Relaxed surfaces of CaCo2N2 (P-3m1)

Miller indices refer to the conventional cell with roughly a = 3.2 Å, c = 5.5 Å. A slab's termination, or an adsorbate's site, needn't be the most stable one. Unless it was free, the lattice is the bulk crystal's, which may come from another functional.

A (10-10) slab (8 Ca, 16 Co and 16 N atoms), relaxed in r2SCAN:
40
Lattice="6.6295 0 0 3.3148 5.8503 0 0 0 26.5622" pbc="T T F"
Ca 6.668 0.116 7.367
Co 3.465 1.604 7.837
N 1.615 1.743 8.063
N 5.192 1.847 8.17
Co 6.774 2.673 8.621
Co 2.328 3.391 8.683
Co 4.709 3.521 8.951
N 3.325 4.717 9.404
N 6.336 4.25 9.461
Ca 4.894 0.231 10.219
Ca 1.673 0.382 10.185
Co 6.573 3.513 11.167
Co 3.295 3.578 11.179
N 3.3 1.638 11.53
N 6.611 1.604 11.54
N 8.219 4.165 12.223
N 4.887 4.135 12.278
Co 1.564 2.174 12.376
Co 4.892 2.184 12.357
Ca 6.514 5.836 13.275
Ca 9.828 5.835 13.288
Co 4.892 3.636 14.206
Co 8.194 3.645 14.186
N 1.589 1.655 14.339
N 4.886 1.686 14.284
N 3.3 4.182 15.032
N 6.611 4.216 15.023
Co 3.295 2.242 15.383
Co 6.573 2.307 15.397
Ca 4.893 5.588 16.344
Ca 8.302 5.435 16.378
N 6.334 1.567 17.102
N 3.324 1.101 17.158
Co 4.708 2.297 17.611
Co 2.326 2.427 17.879
Co 6.773 3.145 17.942
N 5.191 3.971 18.393
N 8.243 4.075 18.499
Co 3.463 4.213 18.726
Ca 6.667 5.701 19.198

A (11-22) slab (8 Ca, 16 Co and 16 N atoms, net moment 3.2 μB), relaxed in r2SCAN with the first 15 atoms held:
40
Lattice="5.7711 0 0 0.0158 6.7241 0 0 0 26.1785" pbc="T T F"
N 4.808 5.509 11.037
N 3.848 1.845 11.196
Co 1.927 1.386 11.468
Ca 2.886 4.086 11.839
Co 3.828 0.065 12.216
N 1.923 6.321 12.47
N 0.963 2.667 12.647
Co 4.813 2.198 12.901
Ca 5.771 4.901 13.278
Co 0.942 0.877 13.649
N 4.793 0.419 13.921
N 3.848 3.479 14.08
Co 1.927 3.02 14.352
Ca 2.886 5.72 14.723
Co 3.828 1.699 15.1
Ca 5.72 1.183 7.533
Co 4.207 5.247 7.947
N 4.991 3.56 7.964
N 3.684 0.337 8.122
Co 0.736 4.498 8.159
Ca 2.922 2.556 8.754
Co 2.183 6.363 8.891
N 1.756 4.713 9.604
N 1.173 0.998 9.654
Co 4.289 0.183 9.921
Ca 5.716 3.109 10.353
Co 0.769 6.068 10.701
N 1.919 1.238 15.288
N 1.025 4.461 15.362
Co 5.105 3.719 15.709
Ca 5.762 6.5 16.175
Co 1.008 2.215 16.599
N 4.851 1.978 16.668
N 3.861 4.958 17.007
Co 1.748 4.419 17.27
Co 3.761 3.139 17.524
N 2.152 2.636 17.926
Ca 2.84 0.347 18.192
Co 5.195 4.962 18.282
N 1.011 5.777 18.253
